Relaxed point defects in Li2Mg3Ge2Se8 (P-4)

Each is one defect in a periodic cell, named by the atoms that it adds and removes. Nearby atoms may have rearranged, and its site needn't be the most stable one. Unless it was free, the lattice is the bulk crystal's, which may come from another functional.

One interstitial Ge atom (Ge9Li8Mg12Se32, charge +2), loosely relaxed in r2SCAN:
61
Lattice="11.4129 0 0 0 11.4129 0 0 0 11.5641" pbc="T T T"
Li 8.546 2.84 0.041
Li 11.393 11.399 0.002
Se 9.851 4.439 1.418
Se 1.551 7.113 1.394
Se 1.505 1.341 1.475
Se 7.224 1.306 1.486
Se 4.199 4.365 1.461
Se 7.179 7.075 1.511
Se 4.206 10.105 1.517
Se 9.899 10.077 1.503
Mg 11.226 2.785 2.805
Ge 2.888 5.787 2.796
Mg 5.817 2.941 2.884
Ge 8.555 5.756 2.903
Mg 0.006 8.549 2.926
Ge 2.777 11.372 2.878
Ge 8.533 11.374 2.93
Mg 5.688 8.572 3.001
Se 1.359 4.46 4.109
Se 4.197 1.368 4.318
Se 9.729 1.414 4.394
Se 7.4 4.297 4.391
Se 4.003 7.113 4.408
Se 9.737 7.193 4.382
Se 1.658 9.979 4.41
Se 7.344 9.973 4.428
Mg 5.797 5.788 5.689
Mg 11.297 11.302 5.704
Ge 2.725 2.926 5.83
Mg 11.331 5.812 5.819
Mg 5.772 11.358 5.88
Se 10.039 4 7.117
Se 7.168 1.661 7.166
Se 7.189 7.337 7.156
Se 1.427 7.372 7.161
Se 4.311 9.707 7.157
Se 9.941 9.711 7.16
Se 4.463 4.251 7.322
Se 1.291 1.314 7.376
Mg 8.584 5.664 8.582
Ge 5.773 8.535 8.633
Ge 11.384 8.545 8.641
Mg 8.592 11.396 8.608
Ge 5.809 2.792 8.725
Ge 11.371 2.87 8.707
Mg 2.818 5.835 8.691
Mg 2.961 11.223 8.737
Se 4.379 1.512 10.081
Se 10.055 1.528 10.111
Se 1.365 4.181 10.052
Se 7.093 4.179 10.109
Se 10.066 7.185 10.05
Se 4.427 7.25 10.097
Se 1.291 9.847 10.118
Se 7.058 9.91 10.059
Li 0.018 5.725 11.535
Li 2.914 8.611 11.534
Li 2.856 2.851 11.557
Li 5.735 5.713 11.561
Li 8.558 8.552 11.561
Li 5.721 11.406 11.56

One interstitial Ge atom (Ge9Li8Mg12Se32, charge +3, atomic moments summing to 0.7 μB), loosely relaxed in r2SCAN:
61
Lattice="11.4129 0 0 0 11.4129 0 0 0 11.5641" pbc="T T T"
Li 8.541 2.842 -0.001
Li 5.67 5.659 0.001
Se 7.244 1.247 1.439
Se 1.472 1.346 1.5
Se 4.211 4.27 1.507
Se 9.87 4.391 1.451
Se 1.546 6.979 1.461
Se 7.169 7.01 1.472
Se 9.924 10.024 1.478
Se 4.16 10.072 1.472
Ge 2.944 5.711 2.841
Ge 2.738 11.326 2.841
Mg 11.192 2.734 2.877
Mg 5.909 2.892 2.876
Ge 8.553 5.732 2.892
Mg 0.023 8.509 2.927
Mg 5.661 8.524 2.934
Ge 8.533 11.301 2.893
Se 4.241 1.293 4.284
Se 1.425 4.348 4.281
Se 9.666 1.351 4.4
Se 7.424 4.277 4.403
Se 4.005 7.092 4.415
Se 9.755 7.159 4.359
Se 1.668 9.95 4.41
Se 7.327 9.888 4.363
Mg 5.802 5.768 5.669
Mg 11.288 11.276 5.669
Ge 2.83 2.816 5.753
Mg 11.276 5.795 5.872
Mg 5.804 11.256 5.871
Se 7.119 1.643 7.126
Se 9.967 3.985 7.12
Se 1.373 7.4 7.129
Se 4.297 9.639 7.116
Se 4.341 4.204 7.244
Se 7.173 7.296 7.168
Se 9.915 9.747 7.161
Se 1.328 1.425 7.257
Mg 8.561 -0.001 8.606
Mg 8.53 5.637 8.61
Ge 5.757 8.512 8.627
Ge 11.328 8.54 8.63
Ge 5.727 2.705 8.688
Ge 11.354 2.933 8.693
Mg 2.753 5.881 8.652
Mg 2.924 11.163 8.651
Se 4.29 1.451 10.035
Se 1.364 4.205 10.036
Se 7.031 9.903 10.044
Se 10.094 1.523 10.066
Se 6.979 4.123 10.061
Se 4.403 7.214 10.077
Se 10.038 7.167 10.05
Se 1.263 9.843 10.077
Li 2.824 2.831 11.547
Li 11.397 5.695 11.533
Li 2.836 8.54 11.526
Li 8.529 8.539 11.55
Li 5.675 11.39 11.53
Li 11.396 11.392 11.562

One interstitial Ge atom (Ge9Li8Mg12Se32, charge +1, atomic moments summing to 0.6 μB), relaxed in r2SCAN:
61
Lattice="11.4129 0 0 0 11.4129 0 0 0 11.5641" pbc="T T T"
Li 2.852 2.817 0.004
Li 5.744 11.39 0.02
Li 8.536 2.798 0.084
Se 1.433 1.302 1.342
Se 1.533 7.096 1.325
Se 4.233 4.347 1.435
Se 9.843 4.42 1.42
Se 4.236 10.045 1.44
Se 7.18 7.065 1.542
Se 9.794 10.085 1.482
Se 7.14 1.359 1.577
Mg 11.257 2.728 2.729
Ge 2.89 5.784 2.726
Ge 8.567 5.742 2.915
Mg 11.386 8.557 2.852
Ge 2.785 11.387 2.866
Mg 5.718 2.962 3.043
Mg 5.66 8.596 2.974
Ge 8.498 11.409 2.957
Se 1.389 4.429 4.008
Se 1.581 9.868 4.346
Se 9.758 1.417 4.394
Se 7.418 4.304 4.423
Se 3.998 7.09 4.372
Se 9.768 7.189 4.362
Se 7.25 10.049 4.445
Se 4.062 1.682 4.641
Mg 11.318 11.226 5.646
Mg 5.798 5.805 5.678
Mg 11.401 5.786 5.743
Mg 5.696 0.094 5.893
Ge 2.622 3.165 6.076
Se 10.084 3.999 7.083
Se 7.205 7.344 7.141
Se 7.232 1.665 7.189
Se 1.452 7.341 7.155
Se 4.331 9.729 7.153
Se 9.961 9.697 7.173
Se 1.305 1.23 7.367
Se 4.571 4.309 7.429
Mg 8.611 5.648 8.541
Ge 5.789 8.542 8.618
Ge 11.404 8.509 8.631
Mg 8.607 11.373 8.603
Ge 11.401 2.829 8.668
Mg 2.832 5.828 8.713
Ge 5.898 2.795 8.764
Mg 2.98 11.205 8.772
Se 1.385 4.142 10.029
Se 10.07 7.159 10.038
Se 4.423 1.515 10.08
Se 10.05 1.526 10.078
Se 7.169 4.202 10.141
Se 4.449 7.256 10.086
Se 1.276 9.829 10.117
Se 7.078 9.904 10.051
Li 0.009 5.671 11.509
Li 8.528 8.505 11.546
Li 2.927 8.601 11.519
Li 11.322 11.363 11.537
Li 5.764 5.721 11.56

Se in place of one Li atom (Ge8Li7Mg12Se33, charge +1), relaxed in r2SCAN:
60
Lattice="11.4129 0 0 0 11.4129 0 0 0 11.5641" pbc="T T T"
Li 5.699 11.396 0.024
Li 2.76 2.776 0.094
Li 8.552 2.887 0.06
Li 2.816 8.687 0.182
Se 1.494 1.152 1.541
Se 7.287 1.271 1.492
Se 4.201 4.315 1.475
Se 9.958 4.348 1.506
Se 1.532 7.015 1.511
Se 7.228 6.992 1.474
Se 4.265 10.093 1.597
Se 9.871 9.869 1.702
Mg 0.059 2.781 2.944
Mg 5.763 2.835 2.945
Ge 2.895 5.661 2.915
Ge 8.586 5.684 2.909
Ge 2.91 0.032 3.014
Mg 5.758 8.513 2.984
Ge 8.562 11.392 3.011
Mg 0.168 8.515 3.108
Se 9.771 1.432 4.429
Se 4.124 1.485 4.442
Se 1.677 4.246 4.375
Se 7.377 4.276 4.392
Se 4.076 7.097 4.391
Se 9.765 7.131 4.391
Se 1.751 9.995 4.52
Se 7.35 9.968 4.467
Mg 0.031 5.706 5.671
Mg 0.007 11.402 5.75
Mg 5.701 5.669 5.759
Mg 5.663 11.393 5.783
Se 9.958 9.703 7.039
Se 7.078 1.63 7.142
Se 1.431 1.68 7.089
Se 9.974 4.138 7.064
Se 1.452 7.306 7.122
Se 4.284 4.067 7.188
Se 7.035 7.359 7.178
Se 4.203 9.786 7.195
Mg 8.429 11.25 8.448
Mg 2.927 0.17 8.548
Ge 0.071 3.007 8.475
Ge 11.317 8.437 8.482
Ge 5.705 2.854 8.648
Mg 2.875 5.7 8.625
Mg 8.502 5.721 8.555
Ge 5.622 8.565 8.661
Se 9.863 1.67 9.666
Se 1.216 9.935 9.936
Se 10.055 7.194 10.023
Se 4.378 1.549 10.121
Se 1.331 4.185 10.061
Se 7.046 4.206 10.061
Se 4.23 7.314 10.119
Se 6.999 9.875 10.065
Se 10.763 11.124 10.924
Li 5.637 5.725 11.54
Li 8.543 8.551 11.542
Li 11.407 5.721 11.561

Se in place of one Li atom (Ge8Li7Mg12Se33, charge +3), relaxed in r2SCAN:
60
Lattice="11.4129 0 0 0 11.4129 0 0 0 11.5641" pbc="T T T"
Li 8.558 2.868 0.002
Li 8.554 8.576 0.005
Li 11.349 5.751 0.088
Li 5.758 11.374 0.119
Se 1.457 1.241 1.525
Se 7.276 1.32 1.495
Se 9.87 4.378 1.503
Se 1.522 7.032 1.489
Se 7.2 7.019 1.518
Se 4.217 10.043 1.507
Se 9.948 10.087 1.522
Se 4.33 4.434 1.571
Ge 8.586 11.394 2.949
Mg 5.839 2.752 3.046
Mg 11.322 2.941 3.024
Ge 8.552 5.712 2.955
Ge 2.773 5.75 2.991
Mg 11.397 8.529 2.977
Mg 5.757 8.562 2.994
Ge 2.965 11.332 2.999
Se 9.774 1.421 4.423
Se 4.051 1.451 4.416
Se 1.664 4.246 4.417
Se 7.364 4.287 4.44
Se 4.058 7.126 4.401
Se 9.751 7.136 4.419
Se 1.648 9.987 4.397
Se 7.377 9.994 4.427
Mg 5.724 5.725 5.782
Mg 11.41 5.713 5.759
Mg 5.704 11.403 5.765
Mg 11.403 11.399 5.784
Se 1.457 1.647 7.13
Se 4.247 4.058 7.121
Se 9.98 4.058 7.131
Se 1.412 7.355 7.127
Se 7.131 7.381 7.145
Se 9.98 9.749 7.139
Se 4.278 9.779 7.14
Se 7.101 1.628 7.199
Ge 11.339 2.756 8.53
Ge 5.774 3.002 8.549
Mg 2.948 5.835 8.507
Mg 2.717 11.285 8.525
Mg 8.558 5.748 8.562
Ge 11.39 8.536 8.607
Ge 5.715 8.585 8.613
Mg 8.579 11.369 8.597
Se 1.27 4.273 9.959
Se 10.084 7.19 10.048
Se 4.377 1.492 10.056
Se 10.063 1.525 10.052
Se 7.054 4.224 10.06
Se 4.375 7.268 10.055
Se 1.306 9.848 10.069
Se 7.006 9.946 10.057
Li 11.341 11.35 11.449
Se 2.849 2.861 11.522
Li 5.747 5.795 11.464
Li 2.849 8.564 11.561

Se in place of one Li atom (Ge8Li7Mg12Se33, charge -1), loosely relaxed in r2SCAN:
60
Lattice="11.4129 0 0 0 11.4129 0 0 0 11.5641" pbc="T T T"
Li 5.694 5.671 0.007
Li 2.894 8.658 0.034
Se 1.415 2.149 0.463
Se 9.914 4.423 1.432
Se 9.833 10.109 1.422
Se 7.201 1.39 1.486
Se 4.178 4.325 1.467
Se 7.249 7.03 1.454
Se 1.582 7.089 1.481
Se 4.413 9.988 1.583
Se 1.226 0.444 2.172
Mg 0.148 2.874 2.686
Ge 8.562 0.054 2.897
Ge 2.943 5.709 2.884
Ge 8.608 5.726 2.881
Mg 0.076 8.67 2.905
Mg 5.707 2.903 2.966
Mg 5.876 8.483 3.033
Ge 3.14 11.102 3.228
Se 9.803 1.497 4.307
Se 1.669 4.278 4.299
Se 9.835 7.172 4.319
Se 7.392 4.325 4.373
Se 4.139 7.121 4.405
Se 7.44 10.022 4.431
Se 4.167 1.386 4.505
Se 1.741 9.741 4.662
Mg 0.05 0.031 5.673
Mg 0.066 5.733 5.692
Mg 5.771 5.726 5.787
Mg 5.8 11.397 5.856
Se 9.965 4.156 7.039
Se 1.393 1.682 7.122
Se 7.19 1.679 7.122
Se 4.348 4.086 7.12
Se 10.064 9.763 7.092
Se 1.487 7.289 7.194
Se 7.121 7.436 7.161
Se 4.267 9.868 7.233
Ge 11.332 2.91 8.531
Mg 8.608 5.786 8.545
Mg 8.544 11.36 8.484
Ge 5.762 2.875 8.622
Mg 2.911 5.646 8.623
Ge 0.073 8.593 8.597
Mg 2.863 0.181 8.675
Ge 5.674 8.597 8.655
Se 9.916 1.569 9.882
Se 1.258 4.199 9.988
Se 7.094 4.288 9.999
Se 10.104 7.299 10.029
Se 1.35 9.967 10.049
Se 4.326 1.765 10.105
Se 4.365 7.245 10.088
Se 7.004 9.969 10.054
Li 11.343 0.192 11.356
Li 5.628 0.127 11.531
Li 8.541 2.91 11.523
Li 0.035 5.773 11.535
Li 8.511 8.591 11.507

Se in place of one Li atom (Ge8Li7Mg12Se33, charge -3), loosely relaxed in r2SCAN:
60
Lattice="11.4129 0 0 0 11.4129 0 0 0 11.5641" pbc="T T T"
Li 5.629 0.108 0.017
Li 8.425 2.76 0.011
Li 5.658 5.648 0.029
Li 2.849 8.554 0.045
Li 8.503 8.708 0.023
Li 0.05 5.85 0.125
Se 9.816 4.427 1.38
Se 1.625 0.975 1.477
Se 7.189 7.077 1.49
Se 7.161 1.318 1.65
Se 4.285 4.328 1.642
Se 4.324 9.956 1.593
Se 9.916 9.989 1.624
Se 1.589 7.097 1.651
Mg 0.259 2.961 2.448
Ge 8.535 5.692 2.886
Ge 8.633 0.034 2.989
Ge 2.953 5.681 3.003
Ge 2.903 11.228 3.034
Mg 5.68 2.817 3.133
Mg 0.03 8.536 3.115
Mg 5.809 8.526 3.087
Se 9.998 1.506 4.223
Se 1.602 4.246 4.326
Se 7.4 4.264 4.403
Se 9.756 7.071 4.396
Se 4.033 1.325 4.49
Se 4.144 7.114 4.521
Se 7.425 10.023 4.5
Se 1.681 9.874 4.578
Mg 0.094 0.103 5.805
Mg 11.322 5.56 5.818
Mg 5.866 5.718 5.808
Mg 5.677 11.353 5.851
Se 7.163 1.599 7.076
Se 4.416 4.032 7.051
Se 9.789 4.082 7.09
Se 1.382 7.3 7.108
Se 10.055 9.745 7.06
Se 7.125 7.422 7.224
Se 1.349 1.681 7.278
Se 4.229 9.814 7.266
Mg 3.138 5.793 8.396
Mg 8.529 11.305 8.463
Mg 2.822 0.158 8.647
Ge 5.788 2.818 8.611
Mg 8.618 5.745 8.558
Ge 0.018 8.575 8.619
Ge 5.689 8.611 8.745
Ge 11.205 2.867 8.967
Se 1.254 4.991 9.761
Se 7.072 4.234 10.023
Se 4.344 1.721 10.08
Se 4.335 7.2 10.098
Se 10 7.368 10.08
Se 1.353 9.898 10.062
Se 7.032 10.036 10.079
Se 9.631 1.12 10.243
Se 1.516 3.306 11.48
Li 11.283 11.336 11.545

Se in place of one Li atom (Ge8Li7Mg12Se33, charge +2, atomic moments summing to 0.6 μB), relaxed in r2SCAN:
60
Lattice="11.4129 0 0 0 11.4129 0 0 0 11.5641" pbc="T T T"
Li 0.026 0.01 0.006
Li 8.555 2.874 0.029
Li 5.664 5.722 0.003
Li 2.85 8.577 0.035
Li 8.546 8.571 0.014
Li 5.638 0.02 0.147
Li 0.035 5.706 0.093
Se 7.22 1.348 1.515
Se 9.935 4.345 1.52
Se 1.552 7.027 1.536
Se 7.221 6.998 1.502
Se 9.924 10.09 1.497
Se 4.193 10.045 1.578
Se 1.504 1.246 1.655
Se 4.285 4.414 1.666
Ge 8.587 5.695 2.933
Ge 8.561 11.397 2.926
Ge 2.839 5.736 3.032
Mg 5.754 8.54 2.988
Mg 11.411 8.55 2.967
Mg 5.754 2.782 3.09
Mg 11.41 2.881 3.054
Ge 2.891 11.336 3.064
Se 9.747 1.41 4.408
Se 7.399 4.284 4.429
Se 9.752 7.151 4.395
Se 7.39 9.968 4.411
Se 4.057 1.398 4.503
Se 1.663 4.285 4.479
Se 4.079 7.164 4.463
Se 1.634 9.918 4.483
Mg 5.798 5.765 5.747
Mg 11.384 5.73 5.752
Mg 11.336 11.346 5.75
Mg 5.742 11.37 5.775
Se 1.39 1.629 7.056
Se 4.32 4.08 7.056
Se 9.911 4.079 7.093
Se 1.371 7.393 7.12
Se 4.308 9.737 7.136
Se 7.163 1.606 7.176
Se 7.159 7.386 7.209
Se 9.94 9.762 7.215
Mg 3.044 5.915 8.377
Mg 2.671 11.255 8.422
Ge 11.296 2.772 8.454
Ge 5.812 2.982 8.498
Mg 8.556 5.732 8.618
Ge 11.379 8.546 8.651
Ge 5.726 8.596 8.661
Mg 8.581 11.405 8.679
Se 1.333 4.33 9.724
Se 4.332 1.47 9.841
Se 10.121 1.564 10.08
Se 7.018 4.207 10.076
Se 10.106 7.167 10.096
Se 4.378 7.258 10.074
Se 1.311 9.878 10.074
Se 6.975 9.986 10.121
Se 2.729 2.831 11.043

Se in place of one Li atom (Ge8Li7Mg12Se33, charge -2, atomic moments summing to 0.6 μB), relaxed in r2SCAN:
60
Lattice="11.4129 0 0 0 11.4129 0 0 0 11.5641" pbc="T T T"
Li 5.67 0.077 0.022
Li 8.504 2.766 0.022
Li 5.637 5.609 0.034
Li 0.038 5.836 0.021
Li 2.839 8.501 0.018
Li 8.517 8.694 0.053
Li 11.371 11.35 0.067
Se 4.073 4.294 1.516
Se 9.933 4.37 1.451
Se 7.217 7.02 1.485
Se 1.584 1.207 1.563
Se 7.182 1.312 1.624
Se 1.525 7.081 1.64
Se 4.242 10.003 1.55
Se 9.919 10.02 1.649
Mg 0.094 2.852 2.874
Ge 8.579 5.664 2.902
Ge 8.59 0.01 3.02
Mg 5.604 2.852 3.008
Ge 2.888 5.68 2.991
Mg 5.757 8.524 3.012
Ge 2.855 11.294 3.011
Mg 0.009 8.531 3.142
Se 7.358 4.236 4.349
Se 9.849 1.459 4.419
Se 1.616 4.288 4.444
Se 9.747 7.057 4.439
Se 4.037 1.362 4.462
Se 4.124 7.106 4.482
Se 7.369 9.982 4.474
Se 1.674 9.91 4.561
Mg 5.852 5.705 5.763
Mg 5.682 11.382 5.819
Mg 0.086 0.071 5.859
Mg 11.337 5.608 5.912
Se 7.189 1.598 7.077
Se 4.457 4.002 7.064
Se 1.391 7.4 7.107
Se 10.037 9.762 7.1
Se 9.852 4.068 7.202
Se 7.142 7.402 7.19
Se 4.273 9.799 7.246
Se 1.372 1.658 7.328
Mg 3.25 5.88 8.302
Mg 8.522 11.319 8.494
Ge 5.825 2.797 8.627
Mg 8.6 5.75 8.593
Ge 0.011 8.605 8.649
Mg 2.88 0.12 8.677
Ge 5.746 8.618 8.691
Ge 11.27 2.713 9.009
Se 1.279 5.206 9.565
Se 4.42 1.648 10.092
Se 7.091 4.212 10.055
Se 4.44 7.239 10.067
Se 9.984 7.381 10.09
Se 1.375 9.908 10.085
Se 7.039 9.994 10.082
Se 9.772 1.146 10.221
Se 1.377 3.25 10.945

Se in place of one Mg atom (Ge8Li8Mg11Se33, charge +2), relaxed in r2SCAN:
60
Lattice="11.4129 0 0 0 11.4129 0 0 0 11.5641" pbc="T T T"
Li 2.842 2.846 0
Li 0.002 5.7 0.009
Li 8.564 8.565 0.011
Li 5.674 11.403 -0.001
Se 1.491 1.316 1.526
Se 7.218 1.343 1.51
Se 9.904 4.339 1.507
Se 4.173 4.391 1.497
Se 7.231 7.014 1.493
Se 1.501 7.074 1.522
Se 9.928 10.098 1.53
Se 4.169 10.048 1.564
Ge 2.903 0.071 2.922
Ge 2.858 5.734 2.933
Ge 8.542 5.666 2.926
Ge 8.5 11.365 2.902
Mg 0.078 2.936 2.962
Mg 5.68 2.881 2.959
Mg 5.744 8.521 2.987
Mg 11.319 8.478 2.978
Se 4.055 1.445 4.438
Se 9.727 1.484 4.409
Se 7.353 4.232 4.409
Se 1.673 4.317 4.425
Se 9.716 7.088 4.425
Se 4.046 7.166 4.422
Se 7.365 9.983 4.429
Se 1.644 9.979 4.474
Se 11.403 0.011 5.755
Mg 5.701 5.695 5.783
Mg 11.402 5.702 5.774
Mg 5.709 11.41 5.79
Se 1.525 1.716 7.084
Se 7.105 1.656 7.145
Se 9.971 4.034 7.108
Se 1.42 7.351 7.125
Se 9.884 9.636 7.1
Se 4.314 9.719 7.117
Se 4.245 4.042 7.151
Se 7.155 7.324 7.177
Mg 8.494 0.017 8.572
Ge 5.671 2.834 8.63
Ge 11.383 2.894 8.607
Mg 8.535 5.641 8.605
Mg 2.865 5.732 8.584
Ge 0 8.484 8.627
Ge 5.72 8.544 8.635
Mg 2.909 11.33 8.561
Se 4.328 1.484 10.041
Se 10.104 1.478 9.981
Se 1.342 4.179 10.02
Se 10.052 7.193 10.049
Se 1.282 9.917 9.987
Se 7.004 4.153 10.068
Se 4.365 7.238 10.064
Se 7.045 9.898 10.06
Li 11.407 0.005 11.54
Li 8.58 2.831 11.525
Li 2.808 8.592 11.533
Li 5.692 5.709 11.554

Se in place of one Mg atom (Ge8Li8Mg11Se33, charge -2), relaxed in r2SCAN:
60
Lattice="11.4129 0 0 0 11.4129 0 0 0 11.5641" pbc="T T T"
Li 8.565 2.804 0.034
Li 11.371 5.839 0.007
Li 0.015 11.291 0.019
Li 2.824 2.932 0.055
Se 1.608 1.223 1.29
Se 9.846 4.438 1.314
Se 7.186 1.243 1.431
Se 7.196 7.111 1.382
Se 4.244 9.969 1.39
Se 4.228 4.456 1.456
Se 1.515 7.079 1.584
Se 9.899 10.024 1.59
Ge 8.56 5.693 2.736
Ge 2.874 11.389 2.735
Mg 5.708 2.843 2.858
Mg 5.723 8.541 2.874
Ge 8.455 11.332 2.945
Ge 2.947 5.779 2.959
Mg 0.002 8.552 3.119
Se 11.39 2.83 4.18
Se 4.091 1.386 4.256
Se 7.318 4.305 4.256
Se 9.757 6.991 4.358
Se 4.182 7.223 4.406
Se 7.229 9.898 4.408
Se 1.651 10.121 4.362
Se 9.339 1.314 4.621
Se 2.057 4.382 4.612
Mg 0.199 0.484 5.544
Mg 11.21 5.21 5.536
Mg 5.771 5.708 5.738
Mg 5.636 11.406 5.744
Se 1.213 7.143 7.002
Se 10.187 9.981 7.002
Se 7.055 1.615 7.175
Se 4.338 4.086 7.154
Se 7.18 7.326 7.179
Se 4.221 9.791 7.18
Se 1.524 1.718 7.376
Se 9.88 3.991 7.376
Mg 8.645 0.019 8.49
Mg 2.762 5.698 8.476
Ge 11.407 8.561 8.466
Ge 5.702 8.56 8.573
Ge 5.696 2.86 8.673
Mg 8.551 5.718 8.743
Ge 11.409 2.86 8.776
Mg 2.854 11.407 8.752
Se 4.343 7.19 9.953
Se 10.063 7.337 10.021
Se 1.329 9.789 10.022
Se 7.056 9.934 9.956
Se 10.083 1.439 10.138
Se 4.352 1.579 10.147
Se 7.037 4.153 10.136
Se 1.326 4.285 10.131
Li 5.698 5.756 11.497
Li 2.838 8.481 11.526
Li 8.557 8.648 11.529
Li 5.684 11.366 11.488

Se in place of one Mg atom (Ge8Li8Mg11Se33, charge -4), relaxed in r2SCAN:
60
Lattice="11.4129 0 0 0 11.4129 0 0 0 11.5641" pbc="T T T"
Li 0.033 5.686 0.04
Se 7.235 1.451 1.3
Se 4.174 4.502 1.372
Se 4.281 10.123 1.429
Se 9.845 10.119 1.405
Se 1.544 1.422 1.468
Se 1.45 7.184 1.516
Se 9.987 4.304 1.676
Se 7.159 7.059 1.673
Ge 8.558 0.137 2.836
Mg 5.737 2.95 2.79
Ge 2.878 0.017 2.871
Ge 2.799 5.79 2.867
Ge 8.622 5.729 2.998
Mg 5.641 8.623 2.995
Mg 0.027 2.732 3.134
Mg 11.389 8.809 3.067
Se 4.14 1.536 4.245
Se 7.276 10.104 4.252
Se 9.785 1.298 4.401
Se 7.295 4.299 4.382
Se 1.658 4.358 4.371
Se 4.009 7.176 4.358
Se 9.795 7.223 4.445
Se 1.594 10.285 4.393
Mg 5.723 0.119 5.683
Mg 5.593 5.694 5.714
Mg 0.128 5.872 5.864
Se 10.274 10.109 6.592
Se 1.28 1.733 6.927
Se 6.959 7.412 7.006
Se 4.25 9.904 7.026
Se 7.191 1.622 7.1
Se 4.309 4.001 7.11
Se 10.03 4.212 7.105
Se 1.74 7.301 7.137
Mg 8.827 11.27 8.283
Mg 2.666 0.127 8.354
Mg 8.62 5.952 8.444
Se 9.952 8.497 8.365
Ge 0.043 2.87 8.498
Ge 5.63 8.668 8.529
Ge 5.756 2.803 8.585
Mg 2.927 5.631 8.573
Ge 0.658 7.835 9.399
Se 4.298 1.482 9.91
Se 10.055 1.539 9.913
Se 7.075 4.265 9.873
Se 7.03 10.009 9.874
Se 1.332 4.185 10.037
Se 4.403 7.28 10.025
Se 1.541 10.127 10.062
Se 9.474 6.595 10.636
Li 5.691 0.059 11.413
Li 8.672 3.061 11.418
Li 0.034 0.066 11.473
Li 2.875 2.851 11.472
Li 5.88 5.806 11.463
Li 8.39 8.547 11.54
Li 2.864 8.684 11.521

Se in place of one Mg atom (Ge8Li8Mg11Se33, charge +1, atomic moments summing to 0.6 μB), relaxed in r2SCAN:
60
Lattice="11.4129 0 0 0 11.4129 0 0 0 11.5641" pbc="T T T"
Li 2.836 2.842 0.015
Li 0 5.736 0.036
Se 7.141 1.339 1.437
Se 1.498 1.295 1.516
Se 4.143 4.412 1.494
Se 9.893 4.364 1.486
Se 7.218 7.016 1.5
Se 4.19 10.025 1.509
Se 9.876 10.089 1.513
Se 1.463 7.1 1.571
Ge 2.915 0.019 2.896
Mg 0.01 2.879 2.941
Mg 5.657 2.877 2.929
Ge 8.535 5.666 2.927
Ge 8.434 11.386 2.861
Ge 2.815 5.724 2.951
Mg 5.709 8.51 2.98
Mg 11.271 8.528 3.018
Se 9.604 1.51 4.287
Se 4.057 1.424 4.409
Se 7.308 4.249 4.388
Se 1.632 4.273 4.409
Se 4.024 7.149 4.43
Se 9.704 7.075 4.449
Se 1.658 9.981 4.439
Se 7.324 9.978 4.398
Se 0.258 0.346 5.447
Mg 5.709 5.719 5.785
Mg 11.407 5.682 5.794
Mg 5.706 11.411 5.795
Se 10.004 4.001 7.147
Se 4.305 9.73 7.141
Se 9.969 9.682 7.117
Se 7.127 1.631 7.163
Se 4.3 4.067 7.163
Se 1.418 7.319 7.159
Se 7.167 7.335 7.168
Se 1.61 1.738 7.268
Ge 5.698 2.825 8.636
Mg 8.552 5.639 8.593
Mg 2.874 5.712 8.602
Ge 5.734 8.544 8.631
Ge 11.378 8.493 8.623
Mg 2.891 11.301 8.639
Mg 8.58 11.393 8.557
Ge 0.007 2.876 8.677
Se 10.101 1.482 10.04
Se 1.283 9.861 10.042
Se 7.066 9.895 10.044
Se 4.345 1.499 10.064
Se 1.346 4.214 10.088
Se 7.024 4.16 10.068
Se 4.386 7.229 10.066
Se 10.048 7.165 10.061
Li 8.566 2.833 11.542
Li 5.668 11.364 11.517
Li 5.7 5.7 11.555
Li 2.805 8.541 11.552
Li 8.554 8.538 11.557
Li 11.406 11.385 11.557

Se in place of one Mg atom (Ge8Li8Mg11Se33, charge -1, atomic moments summing to 0.6 μB), loosely relaxed in r2SCAN:
60
Lattice="11.4129 0 0 0 11.4129 0 0 0 11.5641" pbc="T T T"
Li 11.399 0.024 0.05
Li 8.547 2.833 0.026
Li 2.794 2.897 0.06
Se 9.811 4.469 1.328
Se 7.173 1.259 1.433
Se 7.151 7.117 1.429
Se 4.144 10.079 1.391
Se 4.226 4.392 1.479
Se 1.526 7.039 1.529
Se 9.884 10.03 1.5
Se 1.475 1.37 1.568
Ge 8.543 5.717 2.774
Mg 5.728 2.835 2.92
Ge 2.92 5.737 2.933
Mg 5.605 8.555 2.854
Ge 8.408 11.261 2.882
Ge 2.851 11.411 2.872
Mg 0.001 8.556 3.004
Se 0.064 2.546 3.939
Se 7.351 4.304 4.303
Se 9.76 7.083 4.341
Se 4.089 1.401 4.351
Se 4.109 7.179 4.405
Se 7.185 9.865 4.366
Se 1.651 10.027 4.384
Se 9.386 1.193 4.548
Se 1.906 4.342 4.545
Mg 0.147 0.285 5.629
Mg 11.39 5.632 5.696
Mg 5.764 5.716 5.734
Mg 5.67 11.391 5.775
Se 4.318 4.095 7.14
Se 1.376 7.326 7.108
Se 10.123 9.929 7.063
Se 7.08 1.627 7.17
Se 10.009 4.021 7.174
Se 7.18 7.331 7.162
Se 4.263 9.766 7.187
Se 1.529 1.664 7.3
Mg 8.617 0.027 8.536
Mg 2.833 5.722 8.54
Ge 5.688 2.867 8.646
Mg 8.588 5.672 8.619
Ge 5.734 8.55 8.601
Ge 11.4 8.606 8.559
Ge 0.037 2.869 8.682
Mg 2.872 11.381 8.709
Se 4.385 7.207 10.016
Se 10.078 7.26 10.003
Se 7.076 9.916 9.997
Se 10.087 1.521 10.076
Se 4.353 1.562 10.119
Se 7.062 4.164 10.068
Se 1.342 4.26 10.085
Se 1.31 9.866 10.092
Li 5.728 5.71 11.521
Li 2.826 8.497 11.524
Li 8.551 8.554 11.516
Li 5.691 11.381 11.484
Li 11.384 5.777 11.557
